Relaxed crystal structures

Cs2LiBiO4 (Cmc21), relaxed in r2SCAN:
{"group": "Cmc2_1", "cell": {"a": 6.251, "b": 12.957, "c": 8.423}, "sites": [["Cs", "4a", 0, 0.0539, 0], ["Cs", "4a", 0, 0.4036, 0.1548], ["Li", "4a", 0, 0.198, 0.4214], ["Bi", "4a", 0, 0.3062, 0.7138], ["O", "4a", 0, 0.1539, 0.6703], ["O", "4a", 0, 0.3536, 0.4875], ["O", "8b", 0.2561, 0.364, 0.8243]]}

LiBa2GaO4 (Cmc21), relaxed in r2SCAN:
{"group": "Cmc2_1", "cell": {"a": 5.823, "b": 11.343, "c": 7.497}, "sites": [["Ba", "4a", 0, 0.0623, 0], ["Ba", "4a", 0, 0.4094, 0.1383], ["Li", "4a", 0, 0.1953, 0.4182], ["Ga", "4a", 0, 0.3131, 0.7052], ["O", "4a", 0, 0.1503, 0.6788], ["O", "4a", 0, 0.369, 0.4713], ["O", "8b", 0.2494, 0.3843, 0.8123]]}

CsLiBaPbO4 (Cmc21), relaxed in r2SCAN:
{"group": "Cmc2_1", "cell": {"a": 6.17, "b": 12.135, "c": 8.082}, "sites": [["Ba", "4a", 0, 0.0443, 0], ["Cs", "4a", 0, 0.404, 0.1396], ["Li", "4a", 0, 0.201, 0.3876], ["Pb", "4a", 0, 0.3068, 0.7123], ["O", "4a", 0, 0.1354, 0.7008], ["O", "4a", 0, 0.35, 0.4665], ["O", "8b", 0.2745, 0.3863, 0.8011]]}

CsRbLiBiO4 (Cmc21), relaxed in r2SCAN:
{"group": "Cmc2_1", "cell": {"a": 6.191, "b": 12.944, "c": 8.185}, "sites": [["Cs", "4a", 0, 0.0523, 0], ["Rb", "4a", 0, 0.4066, 0.1512], ["Li", "4a", 0, 0.1961, 0.4204], ["Bi", "4a", 0, 0.3086, 0.7128], ["O", "4a", 0, 0.1559, 0.6714], ["O", "4a", 0, 0.3547, 0.479], ["O", "8b", 0.2537, 0.3692, 0.8286]]}

Cs2LiBiO4 (I-4), relaxed in r2SCAN:
{"group": "I-4", "cell": {"a": 6.3, "c": 8.221}, "sites": [["Bi", "2a", 0, 0, 0], ["Li", "2c", 0, 0.5, 0.25], ["Cs", "2b", 0, 0, 0.5], ["Cs", "2d", 0, 0.5, 0.75], ["O", "8g", 0.1127, 0.2415, 0.1336]]}

Cs2LiBiO4 (P21/m), relaxed in r2SCAN:
{"group": "P2_1/m", "cell": {"a": 6.856, "b": 6.234, "c": 8.43, "beta": 99.56}, "sites": [["Cs", "2e", 0.8111, 0.25, 0.8403], ["Cs", "2e", 0.2006, 0.25, 0.4738], ["Li", "2e", 0.2911, 0.25, -0.0696], ["Bi", "2e", 0.662, 0.25, 0.254], ["O", "2e", 0.6918, 0.25, 0.4932], ["O", "2e", 0.3763, 0.25, 0.1523], ["O", "4f", 0.8038, 0.5074, 0.1881]]}
